Relaxed structures from a DFT study of a Ge dangling bond (backed by two Si and one Ge) near the interface of SiO2 on relaxed Si0.5Ge0.5(001)

They can include metastable forms and reference structures, such as a clean host or a free molecule. Learned potentials proposed many of the starting structures, and made any amorphous part.

A periodic cell (Ge47H3O72Si89, charge -1), relaxed in r2SCAN:
211
Lattice="11.1006 0 0 0 11.1006 0 0.0499 0.6202 30.3851" pbc="T T T"
O 10.428 5.554 0.122
O 10.951 0.373 0.32
O 5.369 9.191 0.406
O 3.529 10.967 0.442
Ge 6.638 1.166 0.527
Ge 1.68 7.331 0.489
Si 4.695 4.788 0.704
Si 6.615 6.308 0.739
Si 0.963 1.482 0.794
Si 9.929 10.285 0.814
Si 9.52 4.457 0.906
Si 5.85 8.309 1.711
Si 2.708 0.332 1.822
Ge 5.624 2.938 1.922
Si 2.852 5.747 1.881
Ge 0.104 8.576 1.934
Si 8.231 0.17 2.051
Ge 10.976 3.045 2.103
Si 8.193 5.655 2.324
Ge 4.234 7.19 3.232
Ge 4.122 1.595 3.294
Si 1.455 4.39 3.31
Si 6.977 9.748 3.302
Si 1.533 9.907 3.303
Ge 9.729 7.182 3.356
Ge 9.598 1.581 3.46
Si 6.933 4.174 3.554
Ge 5.531 11.186 4.649
Ge 0.037 0.133 4.701
Si 2.784 2.999 4.713
Ge 0.033 5.724 4.723
Ge 5.509 5.685 4.743
Si 2.857 8.54 4.701
Si 8.367 8.531 4.771
Si 8.325 2.926 4.928
Ge 1.429 1.572 6.101
Si 4.111 4.341 6.147
Ge 1.46 7.134 6.099
Ge 6.991 7.085 6.114
Si 4.159 9.886 6.122
Si 9.726 9.891 6.137
Ge 6.93 1.465 6.161
Si 9.733 4.354 6.162
Ge 0.036 2.977 7.524
Ge 5.544 2.957 7.514
Si 2.763 5.701 7.521
Si 8.344 5.693 7.527
Ge 0.036 8.528 7.52
Ge 5.58 8.528 7.5
Si 2.788 11.247 7.498
Si 8.346 11.214 7.533
Ge 4.131 1.552 8.915
Ge 9.706 1.551 8.9
Si 1.424 4.339 8.918
Si 6.984 4.316 8.902
Ge 4.15 7.11 8.885
Ge 9.698 7.108 8.911
Si 1.442 9.894 8.913
Si 6.982 9.873 8.913
Si 2.788 2.983 10.294
Si 8.355 2.962 10.286
Ge 5.556 5.687 10.277
Ge 11.094 5.67 10.303
Si 2.8 8.514 10.291
Si 8.321 8.517 10.29
Ge 0.028 11.25 10.31
Ge 5.579 11.251 10.3
Ge 1.442 1.596 11.712
Ge 7.001 1.581 11.704
Si 4.145 4.338 11.678
Si 9.691 4.304 11.704
Ge 1.433 7.076 11.673
Ge 6.961 7.102 11.685
Si 4.168 9.878 11.671
Si 9.68 9.877 11.652
Ge 11.059 8.474 13
Si 2.841 11.263 13.041
Ge 0.024 2.998 13.138
Ge 5.603 3.055 13.074
Si 2.76 5.639 13.09
Si 8.307 5.67 13.051
Ge 5.535 8.506 13.094
Si 8.368 11.246 13.07
Si 1.382 9.879 14.273
Ge 4.248 1.589 14.435
Ge 9.714 6.989 14.435
Si 7.019 9.85 14.426
Ge 9.671 1.595 14.503
Si 6.956 4.425 14.542
Ge 4.066 7.084 14.472
Si 1.422 4.345 14.59
Si 2.607 8.51 15.731
Si 8.378 8.457 15.768
Ge 0.062 11.216 15.768
Ge 5.71 11.257 15.823
Si 2.797 2.872 15.899
Si 8.403 3.116 15.887
Ge 11.064 5.666 16.037
Ge 5.511 5.828 15.958
Si 10.193 9.391 16.948
Ge 3.732 10.256 16.855
Si 1.983 0.851 16.971
Si 7.154 1.595 17.137
Si 0.812 7.71 17.075
Si 4.212 4.257 17.247
Si 6.969 7.282 17.268
Ge 10.096 3.856 17.5
O 8.339 0.892 18.069
O 7.645 6.158 18.209
O 6.389 8.431 18.315
H 3.928 9.865 18.315
Si 5.491 2.625 18.401
O 3.283 5.068 18.386
O 9.806 9.831 18.498
O 1.816 0.736 18.636
O 1.046 7.636 18.731
O 4.324 1.528 18.787
Si 8.848 5.364 18.971
Si 8.908 10.985 19.187
Si 2.897 1.532 19.544
Si 2.374 4.569 19.634
O 0.898 5.185 19.593
O 9.823 6.558 19.572
O 2.25 2.988 19.65
O 6.101 3.092 19.835
Si 0.31 6.676 19.809
Si 6.561 9.068 19.791
O 7.6 10.298 19.863
O 9.839 0.658 20.29
O 8.116 4.722 20.31
O 5.115 9.596 20.339
Si 6.686 4.203 20.834
O 5.582 5.389 20.918
O 7.072 7.947 20.866
O 3.182 0.989 21.029
O 3 4.968 21.066
O 3.882 7.401 21.102
O 0.631 7.169 21.32
Si 4.204 5.887 21.572
Si 4.321 8.884 21.566
Si 10.414 11.394 21.762
O 3.026 9.709 22.046
O 9.915 9.881 22.007
O 0.917 11.394 22.02
Si 2.515 11.242 22.216
O 6.841 3.48 22.27
Si 6.841 7.934 22.466
O 5.421 8.686 22.768
O 9.767 1.277 22.862
Si 0.523 6.908 22.901
O 6.849 6.428 23.036
O 4.21 5.79 23.193
O 10.99 5.467 23.27
O 8.007 8.666 23.267
Si 9.536 9.104 23.355
O 1.957 7.049 23.62
O 10.622 7.959 23.592
O 3.047 0.646 23.663
Si 6.514 3.048 23.781
O 5.108 2.273 23.914
Si 9.229 1.972 24.209
O 9.71 3.487 24.185
O 7.617 1.969 24.264
Si 3.198 6.323 24.339
Si 10.074 4.998 24.514
Si 7.139 5.908 24.541
O 9.56 10.038 24.64
Si 4.002 1.418 24.719
O 6.549 4.402 24.693
O 8.74 5.883 24.722
O 2.733 5.062 25.223
O 3.92 7.401 25.301
O 3.081 2.476 25.515
O 9.782 1.287 25.572
O 6.497 6.961 25.604
O 4.678 11.531 25.831
O 10.888 5.083 25.903
Si 10.131 10.842 25.873
O 0.636 10.65 26.012
Si 3.144 3.9 26.254
Si 5.165 7.572 26.319
O 5.242 9.132 26.76
O 4.586 4.178 26.927
Si 4.487 10.532 27.105
O 9.454 10.259 27.227
O 2.894 10.293 27.298
Si 1.424 10.913 27.407
O 2.133 3.871 27.489
Si 10.607 5.038 27.484
O 1.359 1.39 27.69
O 4.938 6.691 27.662
O 9.102 5.551 27.817
O 10.794 3.521 28.067
Si 5.141 5.14 28.097
O 6.692 4.712 28.25
O 0.567 6.051 28.188
Si 1.17 2.868 28.283
O 5.003 11.145 28.534
Si 10.143 9.703 28.581
O 0.608 10.166 28.589
O 10.193 8.104 28.737
Si 7.966 5.396 28.956
Si 0.157 7.052 29.397
O 4.397 4.962 29.526
O 7.439 6.796 29.631
H 7.408 2.3 29.673
O 1.582 2.844 29.838
O 9.318 10.323 29.817
O 8.573 4.441 30.135
Si 5.045 11.266 30.176
H 2.761 8.949 30.351

A periodic cell (Ge47H3O72Si89, charge +1), relaxed in r2SCAN:
211
Lattice="11.1006 0 0 0 11.1006 0 0.0499 0.6202 30.3851" pbc="T T T"
O 10.461 5.534 0.128
O 10.961 0.369 0.329
O 5.374 9.189 0.411
O 3.538 10.966 0.447
Ge 6.648 1.16 0.52
Ge 1.692 7.328 0.475
Si 4.7 4.783 0.698
Si 6.623 6.301 0.733
Si 0.968 1.481 0.797
Si 9.933 10.282 0.806
Si 9.531 4.449 0.898
Si 5.859 8.304 1.706
Si 2.717 0.329 1.82
Ge 5.636 2.933 1.912
Si 2.856 5.743 1.873
Ge 0.113 8.571 1.921
Si 8.237 0.167 2.047
Ge 10.978 3.039 2.111
Si 8.204 5.652 2.318
Ge 4.239 7.184 3.223
Ge 4.135 1.594 3.286
Si 1.464 4.385 3.302
Ge 9.741 7.179 3.343
Si 6.988 9.741 3.296
Si 1.538 9.901 3.294
Ge 9.602 1.574 3.457
Si 6.944 4.169 3.542
Ge 5.54 11.18 4.639
Ge 0.045 0.126 4.693
Si 2.795 2.994 4.704
Ge 0.041 5.719 4.714
Ge 5.517 5.682 4.73
Si 2.866 8.535 4.692
Si 8.378 8.524 4.762
Si 8.331 2.922 4.924
Ge 6.939 1.456 6.149
Ge 1.441 1.564 6.088
Si 4.124 4.335 6.135
Ge 1.472 7.127 6.086
Ge 7.002 7.076 6.098
Si 4.169 9.881 6.11
Si 9.737 9.884 6.127
Si 9.744 4.348 6.151
Ge 5.554 2.949 7.501
Ge 0.051 2.968 7.512
Si 2.776 5.695 7.511
Si 8.352 5.687 7.515
Ge 0.05 8.522 7.507
Ge 5.594 8.521 7.486
Si 2.799 11.241 7.487
Si 8.356 11.206 7.524
Ge 4.144 1.544 8.901
Ge 9.719 1.542 8.885
Si 1.439 4.331 8.906
Si 6.993 4.307 8.885
Ge 4.162 7.109 8.868
Ge 9.71 7.104 8.892
Si 1.457 9.883 8.9
Si 6.99 9.867 8.9
Si 2.804 2.975 10.283
Si 8.366 2.951 10.269
Ge 5.567 5.679 10.261
Ge 11.108 5.668 10.284
Si 2.817 8.51 10.28
Si 8.335 8.51 10.276
Ge 0.043 11.241 10.298
Ge 5.587 11.242 10.289
Si 9.689 9.868 11.639
Ge 1.465 1.579 11.693
Ge 7.014 1.572 11.685
Si 4.159 4.337 11.664
Si 9.706 4.297 11.672
Ge 1.447 7.068 11.654
Ge 6.963 7.105 11.664
Si 4.181 9.871 11.661
Si 8.322 5.655 13.024
Ge 11.095 8.481 12.986
Si 2.858 11.256 13.035
Ge 0.038 2.994 13.103
Ge 5.608 3.034 13.058
Si 2.782 5.643 13.078
Ge 5.546 8.501 13.087
Si 8.371 11.23 13.056
Si 1.404 9.879 14.277
Ge 4.266 1.575 14.429
Ge 9.69 7.018 14.391
Si 7.03 9.84 14.419
Ge 9.734 1.551 14.458
Si 1.468 4.292 14.548
Si 6.936 4.461 14.504
Ge 4.079 7.083 14.469
Si 2.639 8.519 15.732
Si 8.308 2.984 15.779
Si 8.385 8.461 15.782
Ge 0.09 11.203 15.783
Ge 5.719 11.236 15.819
Si 2.837 2.86 15.902
Ge 0.098 5.762 15.958
Ge 5.513 5.837 15.973
Ge 3.755 10.253 16.878
Si 2.014 0.842 16.987
Si 10.187 9.407 16.969
Si 0.85 7.777 17.11
Si 7.129 1.551 17.181
Ge 9.637 4.38 17.183
Si 4.219 4.261 17.258
Si 6.925 7.346 17.279
O 8.38 0.929 18.074
O 7.58 6.239 18.281
O 6.359 8.501 18.308
H 3.938 9.875 18.34
Si 5.492 2.636 18.432
O 3.254 5.078 18.355
O 9.782 9.832 18.511
O 1.828 0.733 18.644
O 4.322 1.559 18.842
O 1.065 7.657 18.753
Si 8.756 5.526 19.12
Si 8.906 11.002 19.213
O 0.843 5.183 19.501
Si 2.878 1.55 19.576
O 2.204 3.002 19.605
Si 2.335 4.583 19.603
O 9.828 6.638 19.605
O 6.2 3.11 19.81
Si 0.333 6.689 19.828
Si 6.53 9.113 19.806
O 7.57 10.345 19.854
O 9.844 0.674 20.297
O 5.084 9.631 20.345
O 8.101 4.793 20.401
Si 6.655 4.213 20.885
O 5.523 5.366 20.9
O 7.048 7.974 20.856
O 2.937 5.011 21.027
O 3.137 1.035 21.066
O 3.87 7.42 21.083
O 0.678 7.124 21.331
Si 4.156 5.903 21.565
Si 4.292 8.903 21.571
Si 10.39 11.396 21.788
O 2.993 9.727 22.031
O 9.894 9.875 21.988
O 0.889 11.41 22.052
Si 2.486 11.256 22.249
O 6.806 3.472 22.293
Si 6.817 7.949 22.47
O 5.395 8.699 22.763
O 9.705 1.265 22.869
Si 0.521 6.885 22.922
O 6.825 6.435 23.017
O 4.168 5.787 23.175
O 10.994 5.439 23.265
O 7.983 8.685 23.261
Si 9.52 9.099 23.346
O 10.585 7.931 23.549
O 3.034 0.638 23.687
O 1.942 7.057 23.653
Si 6.484 3.053 23.819
O 5.075 2.285 23.93
Si 9.197 1.964 24.231
O 9.696 3.473 24.184
O 7.587 1.978 24.296
Si 3.189 6.321 24.357
Si 10.066 4.982 24.511
Si 7.133 5.921 24.533
O 9.588 10.027 24.627
Si 3.984 1.418 24.747
O 6.524 4.425 24.696
O 8.735 5.879 24.684
O 2.733 5.055 25.231
O 3.935 7.396 25.294
O 3.054 2.468 25.536
O 9.757 1.27 25.581
O 6.511 6.987 25.589
O 4.676 11.531 25.841
O 10.878 5.077 25.897
Si 10.132 10.829 25.878
O 0.638 10.663 26.02
Si 3.136 3.895 26.269
Si 5.174 7.575 26.32
O 5.239 9.132 26.765
O 4.586 4.162 26.929
Si 4.485 10.529 27.114
O 9.45 10.227 27.219
O 2.893 10.296 27.312
Si 1.422 10.915 27.419
O 2.13 3.879 27.507
Si 10.605 5.038 27.481
O 1.356 1.39 27.717
O 4.954 6.679 27.651
O 9.101 5.553 27.811
O 10.792 3.525 28.073
Si 5.146 5.129 28.093
O 0.566 6.058 28.173
Si 1.167 2.872 28.295
O 6.696 4.696 28.251
O 5.01 11.144 28.539
Si 10.137 9.692 28.581
O 0.601 10.156 28.592
O 10.183 8.097 28.765
Si 7.969 5.389 28.949
Si 0.162 7.046 29.392
O 4.402 4.963 29.524
O 7.441 6.788 29.629
H 7.424 2.3 29.674
O 9.314 10.329 29.813
O 1.579 2.859 29.852
O 8.581 4.438 30.133
Si 5.052 11.263 30.175
H 2.774 8.951 30.352

A periodic cell (Ge47H3O72Si89, charge +2, net moment 1 μB), relaxed in r2SCAN:
211
Lattice="11.1006 0 0 0 11.1006 0 0.0499 0.6202 30.3851" pbc="T T T"
O 10.482 5.524 0.126
O 10.973 0.363 0.345
O 5.375 9.18 0.41
O 3.543 10.962 0.448
Ge 6.652 1.149 0.506
Ge 1.695 7.326 0.451
Si 4.702 4.776 0.686
Si 6.633 6.291 0.722
Si 0.974 1.484 0.795
Si 9.936 10.278 0.797
Si 9.541 4.442 0.878
Si 5.864 8.3 1.702
Si 2.73 0.324 1.821
Ge 5.642 2.925 1.905
Si 2.855 5.741 1.863
Ge 0.118 8.559 1.914
Si 8.238 0.169 2.047
Ge 10.976 3.038 2.121
Si 8.217 5.647 2.313
Ge 4.236 7.181 3.21
Ge 4.143 1.595 3.282
Si 1.468 4.383 3.292
Ge 9.746 7.174 3.333
Si 6.996 9.737 3.288
Si 1.536 9.896 3.28
Ge 9.601 1.571 3.454
Si 6.95 4.166 3.525
Ge 5.548 11.178 4.645
Ge 0.052 0.121 4.699
Si 2.801 2.994 4.707
Ge 0.047 5.718 4.721
Ge 5.52 5.689 4.726
Si 2.869 8.531 4.693
Si 8.379 8.52 4.766
Si 8.328 2.923 4.931
Ge 6.944 1.452 6.149
Ge 1.448 1.562 6.085
Si 4.133 4.334 6.127
Si 9.747 4.346 6.147
Ge 1.479 7.126 6.082
Ge 7.005 7.072 6.096
Si 4.173 9.877 6.105
Si 9.742 9.879 6.123
Ge 5.554 2.949 7.513
Ge 0.055 2.964 7.521
Si 2.787 5.695 7.52
Si 8.356 5.686 7.525
Ge 0.054 8.518 7.519
Ge 5.596 8.516 7.497
Si 2.807 11.238 7.497
Si 8.363 11.201 7.535
Ge 4.15 1.54 8.907
Ge 9.724 1.539 8.888
Si 1.446 4.328 8.905
Si 6.998 4.304 8.888
Ge 4.168 7.105 8.875
Ge 9.716 7.1 8.897
Si 1.463 9.88 8.903
Si 6.995 9.862 8.903
Si 8.37 2.947 10.282
Si 2.807 2.972 10.295
Ge 5.574 5.677 10.279
Ge 11.116 5.665 10.297
Si 2.82 8.505 10.296
Si 8.339 8.505 10.29
Ge 0.049 11.239 10.31
Ge 5.595 11.239 10.304
Si 9.695 9.867 11.645
Ge 1.468 1.577 11.703
Ge 7.019 1.569 11.696
Si 4.161 4.332 11.672
Si 9.711 4.294 11.681
Ge 1.453 7.064 11.665
Ge 6.971 7.101 11.677
Si 4.187 9.867 11.669
Si 8.329 5.653 13.039
Ge 11.096 8.476 13
Si 2.863 11.253 13.047
Ge 0.041 2.991 13.12
Ge 5.61 3.031 13.072
Si 2.787 5.639 13.094
Ge 5.55 8.496 13.102
Si 8.379 11.226 13.07
Si 1.409 9.875 14.284
Ge 4.27 1.569 14.44
Ge 9.701 7.01 14.406
Si 7.037 9.835 14.43
Ge 9.735 1.548 14.475
Si 6.941 4.454 14.515
Ge 4.084 7.078 14.482
Si 1.472 4.292 14.565
Si 2.643 8.516 15.743
Si 8.312 2.986 15.793
Si 8.39 8.453 15.792
Ge 0.096 11.197 15.793
Ge 5.724 11.231 15.829
Si 2.843 2.854 15.913
Ge 0.099 5.757 15.972
Ge 5.519 5.831 15.985
Ge 3.761 10.248 16.889
Si 2.021 0.836 16.997
Si 10.19 9.401 16.98
Si 0.854 7.773 17.12
Si 7.133 1.547 17.189
Ge 9.654 4.358 17.221
Si 4.222 4.257 17.271
Si 6.931 7.339 17.293
O 8.387 0.92 18.069
O 7.587 6.229 18.286
O 6.361 8.496 18.311
H 3.948 9.868 18.349
Si 5.496 2.632 18.446
O 3.251 5.077 18.354
O 9.781 9.826 18.517
O 1.834 0.726 18.65
O 1.071 7.659 18.758
O 4.324 1.559 18.855
Si 8.76 5.527 19.14
Si 8.906 10.998 19.218
O 0.842 5.186 19.5
Si 2.877 1.55 19.586
O 2.199 3.001 19.595
Si 2.332 4.582 19.605
O 9.832 6.645 19.609
O 6.221 3.11 19.81
Si 0.337 6.692 19.835
Si 6.528 9.112 19.812
O 7.565 10.346 19.851
O 9.845 0.67 20.298
O 5.08 9.627 20.344
O 8.105 4.8 20.422
Si 6.658 4.213 20.895
O 5.521 5.36 20.9
O 7.048 7.975 20.861
O 2.937 5.004 21.028
O 3.129 1.04 21.076
O 3.868 7.416 21.082
O 0.686 7.126 21.336
Si 4.155 5.9 21.565
Si 4.286 8.9 21.572
Si 10.384 11.388 21.79
O 2.986 9.724 22.027
O 9.892 9.864 21.983
O 0.881 11.408 22.059
O 6.801 3.469 22.301
Si 2.479 11.252 22.253
Si 6.813 7.951 22.475
O 5.389 8.698 22.764
O 9.684 1.25 22.868
Si 0.521 6.882 22.925
O 6.822 6.436 23.021
O 4.165 5.783 23.175
O 10.997 5.433 23.26
O 7.977 8.688 23.269
Si 9.518 9.094 23.344
O 10.578 7.921 23.549
O 3.029 0.627 23.693
O 1.938 7.056 23.663
Si 6.476 3.051 23.827
O 5.064 2.29 23.939
Si 9.186 1.958 24.227
O 9.687 3.465 24.163
O 7.576 1.975 24.308
Si 3.187 6.315 24.357
Si 10.063 4.971 24.497
Si 7.134 5.918 24.533
O 9.598 10.025 24.623
Si 3.977 1.411 24.747
O 6.52 4.424 24.703
O 8.736 5.872 24.685
O 2.732 5.045 25.229
O 3.936 7.384 25.299
O 3.043 2.453 25.547
O 9.754 1.272 25.58
O 6.517 6.982 25.596
O 4.673 11.524 25.841
O 10.876 5.051 25.887
Si 10.133 10.832 25.872
O 0.638 10.672 26.027
Si 3.131 3.885 26.265
Si 5.177 7.567 26.319
O 5.237 9.123 26.771
O 4.582 4.15 26.928
Si 4.483 10.521 27.108
O 9.449 10.226 27.215
O 2.893 10.292 27.324
Si 1.422 10.912 27.425
O 2.128 3.879 27.509
Si 10.605 5.028 27.466
O 1.357 1.383 27.748
O 4.958 6.673 27.655
O 9.102 5.547 27.804
O 10.791 3.526 28.086
Si 5.143 5.121 28.083
O 0.56 6.061 28.154
Si 1.168 2.874 28.297
O 6.691 4.684 28.257
O 5.012 11.137 28.536
Si 10.133 9.689 28.572
O 0.599 10.143 28.595
O 10.167 8.095 28.777
Si 7.968 5.382 28.935
Si 0.158 7.042 29.373
O 4.399 4.955 29.521
O 7.447 6.782 29.624
H 7.432 2.302 29.669
O 9.314 10.333 29.81
O 1.578 2.873 29.861
O 8.583 4.436 30.127
Si 5.053 11.252 30.163
H 2.782 8.955 30.351

A periodic cell (Ge47H3O72Si89, charge +3), relaxed in r2SCAN:
211
Lattice="11.1006 0 0 0 11.1006 0 0.0499 0.6202 30.3851" pbc="T T T"
O 10.496 5.518 0.12
O 10.981 0.362 0.357
Ge 1.697 7.326 0.427
O 5.374 9.178 0.409
Ge 6.654 1.145 0.494
O 3.545 10.963 0.45
Si 4.703 4.772 0.677
Si 6.64 6.287 0.711
Si 0.977 1.489 0.797
Si 9.937 10.278 0.789
Si 9.548 4.44 0.861
Si 5.867 8.3 1.698
Si 2.738 0.323 1.824
Ge 5.646 2.923 1.901
Si 2.853 5.743 1.855
Ge 0.122 8.552 1.908
Si 8.237 0.174 2.046
Ge 10.972 3.042 2.129
Si 8.226 5.647 2.306
Ge 4.233 7.183 3.198
Ge 4.149 1.599 3.279
Si 1.471 4.386 3.284
Ge 9.748 7.175 3.325
Si 7.001 9.737 3.282
Si 1.534 9.895 3.27
Ge 9.6 1.571 3.451
Si 6.954 4.168 3.513
Ge 5.552 11.179 4.647
Ge 0.056 0.121 4.701
Si 2.804 2.997 4.707
Ge 0.049 5.72 4.723
Ge 5.52 5.697 4.722
Si 2.872 8.532 4.692
Si 8.38 8.521 4.768
Si 8.325 2.927 4.934
Ge 6.946 1.453 6.149
Ge 1.452 1.564 6.082
Si 4.138 4.338 6.119
Si 9.748 4.348 6.144
Ge 1.482 7.129 6.079
Ge 7.007 7.074 6.093
Si 4.176 9.878 6.102
Si 9.745 9.88 6.118
Ge 0.057 2.965 7.524
Ge 5.554 2.953 7.516
Si 2.793 5.699 7.522
Si 8.357 5.689 7.529
Ge 0.056 8.52 7.523
Ge 5.598 8.516 7.502
Si 2.81 11.241 7.5
Si 8.366 11.201 7.539
Ge 4.154 1.542 8.907
Ge 9.728 1.54 8.888
Si 1.45 4.33 8.903
Si 6.999 4.308 8.888
Ge 4.172 7.105 8.878
Ge 9.718 7.103 8.898
Si 1.466 9.881 8.903
Si 6.999 9.862 8.904
Si 8.372 2.949 10.283
Si 2.81 2.974 10.299
Ge 0.02 5.669 10.299
Ge 5.576 5.68 10.286
Si 2.821 8.507 10.301
Si 8.341 8.507 10.296
Ge 0.053 11.241 10.314
Ge 5.599 11.241 10.307
Si 9.701 9.867 11.649
Ge 1.471 1.579 11.705
Ge 7.024 1.572 11.696
Si 4.164 4.333 11.678
Si 9.714 4.296 11.679
Ge 1.456 7.063 11.669
Ge 6.975 7.101 11.681
Si 4.19 9.868 11.669
Si 8.333 5.652 13.037
Ge 11.104 8.481 13.006
Si 2.868 11.255 13.049
Ge 0.043 2.994 13.117
Ge 5.61 3.025 13.075
Si 2.789 5.642 13.102
Ge 5.551 8.498 13.103
Si 8.38 11.231 13.072
Si 1.418 9.878 14.289
Ge 4.271 1.567 14.446
Ge 9.7 7.013 14.405
Si 7.037 9.841 14.425
Ge 9.749 1.548 14.475
Si 6.941 4.458 14.514
Ge 4.089 7.081 14.486
Si 1.475 4.283 14.568
Si 2.652 8.52 15.748
Si 8.297 2.967 15.784
Si 8.391 8.465 15.784
Ge 0.105 11.198 15.8
Ge 5.725 11.229 15.833
Si 2.846 2.851 15.921
Ge 0.115 5.774 15.968
Ge 5.518 5.828 15.987
Ge 3.771 10.245 16.9
Si 2.03 0.832 17.007
Si 10.189 9.405 16.98
Si 0.861 7.788 17.128
Si 7.128 1.54 17.201
Ge 9.597 4.422 17.193
Si 4.223 4.257 17.276
Si 6.943 7.334 17.275
O 8.395 0.923 18.067
O 7.664 6.19 18.197
O 3.251 5.083 18.35
O 6.378 8.45 18.329
H 3.965 9.864 18.357
Si 5.496 2.633 18.458
O 9.778 9.821 18.514
O 1.839 0.718 18.656
O 1.075 7.672 18.763
O 4.324 1.567 18.874
Si 8.772 5.54 19.177
Si 8.904 10.994 19.22
O 0.837 5.196 19.48
Si 2.87 1.557 19.596
O 2.184 3.005 19.568
Si 2.326 4.585 19.598
O 9.838 6.662 19.624
O 6.243 3.126 19.802
Si 0.349 6.702 19.843
Si 6.533 9.097 19.82
O 7.557 10.342 19.836
O 9.844 0.665 20.296
O 5.08 9.611 20.337
O 8.088 4.836 20.444
Si 6.644 4.223 20.909
O 5.504 5.364 20.896
O 7.06 7.971 20.873
O 2.925 4.999 21.023
O 3.111 1.062 21.09
O 3.849 7.415 21.08
O 0.704 7.12 21.343
Si 4.137 5.901 21.567
Si 4.278 8.897 21.569
Si 10.374 11.378 21.793
O 2.984 9.732 22.014
O 9.878 9.853 21.975
O 0.87 11.399 22.066
O 6.782 3.47 22.306
Si 2.468 11.254 22.259
Si 6.809 7.95 22.488
O 5.38 8.692 22.76
O 9.663 1.236 22.863
Si 0.52 6.876 22.933
O 6.818 6.433 23.028
O 4.152 5.781 23.174
O 11.001 5.423 23.257
O 7.965 8.696 23.287
Si 9.51 9.089 23.344
O 10.56 7.906 23.539
O 3.019 0.622 23.699
O 1.931 7.061 23.678
Si 6.463 3.05 23.835
O 5.047 2.296 23.946
O 9.668 3.461 24.138
Si 9.17 1.953 24.22
O 7.56 1.968 24.307
Si 3.181 6.314 24.363
Si 10.058 4.958 24.488
Si 7.136 5.915 24.54
O 9.621 10.023 24.619
O 6.517 4.423 24.71
O 8.738 5.867 24.686
Si 3.965 1.409 24.752
O 2.728 5.043 25.233
O 3.939 7.38 25.302
O 9.744 1.275 25.575
O 3.027 2.445 25.557
O 6.521 6.979 25.604
O 4.667 11.521 25.841
O 10.872 5.018 25.879
Si 10.135 10.84 25.868
O 0.641 10.692 26.035
Si 3.126 3.881 26.266
Si 5.179 7.564 26.321
O 5.237 9.119 26.777
O 4.579 4.141 26.927
Si 4.48 10.516 27.105
O 9.448 10.228 27.209
O 2.892 10.287 27.335
Si 1.423 10.914 27.434
O 2.128 3.882 27.517
Si 10.603 5.018 27.457
O 4.957 6.668 27.658
O 1.366 1.38 27.782
O 9.101 5.541 27.797
O 10.793 3.525 28.1
Si 5.139 5.115 28.077
O 0.554 6.065 28.134
Si 1.171 2.877 28.305
O 6.686 4.675 28.26
O 5.012 11.136 28.534
Si 10.129 9.689 28.564
O 0.595 10.136 28.598
O 10.155 8.095 28.781
Si 7.966 5.376 28.923
Si 0.153 7.041 29.354
O 4.396 4.95 29.519
O 7.451 6.779 29.617
H 7.437 2.306 29.663
O 9.312 10.338 29.806
O 1.579 2.889 29.875
O 8.582 4.436 30.122
Si 5.051 11.248 30.155
H 2.787 8.959 30.344
